Relaxed structures: Im-3m Na(100) on Pm-3m LaCd(100)

8 cells of Na(100) on 9 of LaCd(100), with [011] along [010]; the film is strained by −1.0% and −1.0% in the plane and +1.8% along its normal. The learned potential PET-MAD placed the film on the substrate, for up to three pairs of terminations. DFT then relaxed up to 6 Å on each side of the interface, with the rest of the substrate held and the rest of the film rigid, and the same atoms of each slab alone.

The interface (Cd27La27Na48), relaxed in r2SCAN+rVV10:
102
Lattice="11.7158 0 0 0 11.7158 0 0 0 35.84" pbc="T T F"
La 0.001 3.9 6.994
La 3.906 3.9 6.994
La 7.811 3.9 6.994
La 0.001 7.806 6.994
La 3.906 7.806 6.994
La 7.811 7.806 6.994
La 0.001 11.711 6.994
La 3.906 11.711 6.994
La 7.811 11.711 6.994
Cd 1.954 1.95 8.745
Cd 5.86 1.95 8.745
Cd 9.765 1.95 8.745
Cd 1.954 5.855 8.745
Cd 5.86 5.855 8.745
Cd 9.765 5.855 8.745
Cd 1.954 9.76 8.745
Cd 5.86 9.76 8.745
Cd 9.765 9.76 8.745
La -0.001 0.002 10.764
La 3.904 0.002 10.764
La 7.809 0.002 10.764
La -0.001 3.907 10.764
La 3.904 3.907 10.764
La 7.809 3.907 10.764
La -0.001 7.812 10.764
La 3.904 7.812 10.764
La 7.809 7.812 10.764
Cd 1.962 1.917 12.644
Cd 1.955 5.865 12.591
Cd 9.728 5.872 12.643
Cd 5.894 1.919 12.732
Cd 9.7 1.892 12.653
Cd 5.886 5.853 12.652
Cd 1.939 9.795 12.651
Cd 5.913 9.821 12.651
Cd 9.731 9.8 12.73
La 3.816 3.983 14.416
La 0.074 7.723 14.424
La 0.007 0.086 14.61
La 7.893 3.918 14.605
La 7.731 7.811 14.617
La 3.9 11.636 14.618
La 11.64 3.833 14.679
La 3.975 7.893 14.686
La 7.805 11.71 14.788
Cd 5.638 2.196 16.309
Cd 10.004 9.544 16.318
Cd 1.957 5.856 16.428
Cd 2.151 2.067 16.479
Cd 5.734 5.654 16.46
Cd 9.868 6.052 16.483
Cd 1.737 9.648 16.471
Cd 9.685 1.887 16.753
Cd 5.92 9.83 16.774
Na 0.251 0.339 18.216
Na 8.12 4.16 18.212
Na 7.452 7.523 18.226
Na 3.609 11.361 18.23
Na 3.808 4.002 18.33
Na 0.095 7.704 18.331
Na 0.148 4.06 18.613
Na 3.737 7.646 18.615
Na 6.641 1.113 18.812
Na 8.934 10.551 18.825
Na 9.591 1.8 20.441
Na 5.988 9.896 20.458
Na 3.215 1.589 20.775
Na 6.219 4.56 20.792
Na 9.391 7.113 20.769
Na 0.656 10.127 20.77
Na 3.16 4.637 22.386
Na 0.71 7.09 22.403
Na 6.408 1.372 22.515
Na 9.185 10.315 22.515
Na 0.435 1.538 22.703
Na 9.348 4.348 22.716
Na 6.258 7.346 22.712
Na 3.432 10.167 22.708
Na 3.404 1.457 24.942
Na 9.261 1.457 24.942
Na 0.475 4.386 24.942
Na 6.332 4.386 24.942
Na 3.404 7.315 24.942
Na 9.261 7.315 24.942
Na 0.475 10.244 24.942
Na 6.332 10.244 24.942
Na 0.466 1.446 27.057
Na 6.324 1.446 27.057
Na 3.395 4.375 27.057
Na 9.253 4.375 27.057
Na 0.466 7.304 27.057
Na 6.324 7.304 27.057
Na 3.395 10.233 27.057
Na 9.253 10.233 27.057
Na 3.397 1.45 29.205
Na 9.254 1.45 29.205
Na 0.468 4.378 29.205
Na 6.326 4.378 29.205
Na 3.397 7.307 29.205
Na 9.254 7.307 29.205
Na 0.468 10.236 29.205
Na 6.326 10.236 29.205

The strained slab of Im-3m Na(100) alone (Na48), relaxed in r2SCAN+rVV10:
48
Lattice="11.7158 0 0 0 11.7158 0 0 0 24" pbc="T T F"
Na 0.479 1.461 6.421
Na 6.328 1.467 6.423
Na 3.403 4.393 6.428
Na 9.266 4.393 6.426
Na 0.488 7.325 6.432
Na 6.327 7.314 6.429
Na 3.403 10.248 6.435
Na 9.263 10.243 6.418
Na 3.404 1.459 8.657
Na 9.263 1.457 8.655
Na 0.475 4.391 8.653
Na 6.334 4.39 8.667
Na 3.407 7.317 8.672
Na 9.263 7.322 8.658
Na 6.34 10.249 8.658
Na 0.467 10.255 8.669
Na 0.474 1.469 10.847
Na 6.333 1.46 10.846
Na 3.399 4.383 10.845
Na 9.264 4.39 10.84
Na 0.474 7.316 10.845
Na 6.334 7.32 10.849
Na 3.404 10.253 10.843
Na 9.26 10.247 10.854
Na 3.404 1.462 13.079
Na 9.261 1.462 13.079
Na 0.475 4.391 13.079
Na 6.332 4.391 13.079
Na 3.404 7.32 13.079
Na 9.261 7.32 13.079
Na 0.475 10.249 13.079
Na 6.332 10.249 13.079
Na 0.466 1.452 15.194
Na 6.324 1.452 15.194
Na 3.395 4.381 15.194
Na 9.253 4.381 15.194
Na 0.466 7.31 15.194
Na 6.324 7.31 15.194
Na 3.395 10.239 15.194
Na 9.253 10.239 15.194
Na 3.397 1.455 17.342
Na 9.254 1.455 17.342
Na 0.468 4.384 17.342
Na 6.326 4.384 17.342
Na 3.397 7.313 17.342
Na 9.254 7.313 17.342
Na 0.468 10.242 17.342
Na 6.326 10.242 17.342

The interface (Cd27La27Na48), relaxed in r2SCAN+rVV10:
102
Lattice="11.7158 0 0 0 11.7158 0 0 0 35.84" pbc="T T F"
Cd 1.957 1.944 6.517
Cd 5.863 1.944 6.517
Cd 9.768 1.944 6.517
Cd 1.957 5.85 6.517
Cd 5.863 5.85 6.517
Cd 9.768 5.85 6.517
Cd 1.957 9.755 6.517
Cd 5.863 9.755 6.517
Cd 9.768 9.755 6.517
La 0.003 3.897 8.337
La 3.908 3.897 8.337
La 7.813 3.897 8.337
La 0.003 7.803 8.337
La 3.908 7.803 8.337
La 7.813 7.803 8.337
La 0.003 11.708 8.337
La 3.908 11.708 8.337
La 7.813 11.708 8.337
Cd 1.96 1.954 10.295
Cd 5.865 1.954 10.295
Cd 9.77 1.954 10.295
Cd 1.96 5.86 10.295
Cd 5.865 5.86 10.295
Cd 9.77 5.86 10.295
Cd 1.96 9.765 10.295
Cd 5.865 9.765 10.295
Cd 9.77 9.765 10.295
La 7.794 0.005 12.212
La 0.012 3.923 12.21
La 3.918 3.915 12.216
La 7.803 3.913 12.231
La 0.023 7.8 12.204
La 3.916 7.805 12.231
La 7.8 7.804 12.212
La 0.02 11.711 12.215
La 3.923 11.711 12.209
Cd 9.787 1.944 14.041
Cd 2.009 1.988 14.144
Cd 9.739 9.717 14.109
Cd 1.962 9.768 14.101
Cd 5.792 1.944 14.187
Cd 1.953 5.82 14.185
Cd 5.861 5.858 14.167
Cd 9.781 5.924 14.154
Cd 5.897 9.774 14.179
La 7.885 0.043 15.929
La 11.704 0.008 15.914
La 7.86 3.877 15.89
La 11.668 3.855 15.941
La 3.901 7.824 15.945
La 7.796 7.797 16.043
La 0.042 7.868 15.959
La 3.858 11.669 15.982
La 3.927 3.94 16.065
Na 5.503 1.756 18.659
Na 1.684 5.443 18.713
Na 9.976 6.296 18.696
Na 6.316 10.028 18.713
Na 9.734 1.983 18.777
Na 1.897 9.798 18.75
Na 6.905 4.848 19.223
Na 1.686 1.725 19.345
Na 10.001 10.057 19.375
Na 4.483 7.248 19.494
Na 4.05 4.094 20.945
Na 7.612 7.686 20.983
Na 10.326 4.363 21.242
Na 1.116 7.487 21.202
Na 4.237 10.655 21.153
Na 7.36 1.423 21.261
Na 1.206 10.54 22.934
Na 10.395 1.338 22.989
Na 7.17 4.567 23.094
Na 4.348 7.397 23.113
Na 1.434 4.397 23.227
Na 7.327 10.313 23.23
Na 4.251 1.589 23.313
Na 10.147 7.487 23.302
Na 1.391 1.56 25.511
Na 7.249 1.56 25.511
Na 4.32 4.489 25.511
Na 10.178 4.489 25.511
Na 1.391 7.418 25.511
Na 7.249 7.418 25.511
Na 4.32 10.347 25.511
Na 10.178 10.347 25.511
Na 4.311 1.549 27.627
Na 10.169 1.549 27.627
Na 1.383 4.478 27.627
Na 7.24 4.478 27.627
Na 4.311 7.407 27.627
Na 10.169 7.407 27.627
Na 1.383 10.336 27.627
Na 7.24 10.336 27.627
Na 1.384 1.552 29.774
Na 7.242 1.552 29.774
Na 4.313 4.481 29.774
Na 10.171 4.481 29.774
Na 1.384 7.41 29.774
Na 7.242 7.41 29.774
Na 4.313 10.339 29.774
Na 10.171 10.339 29.774
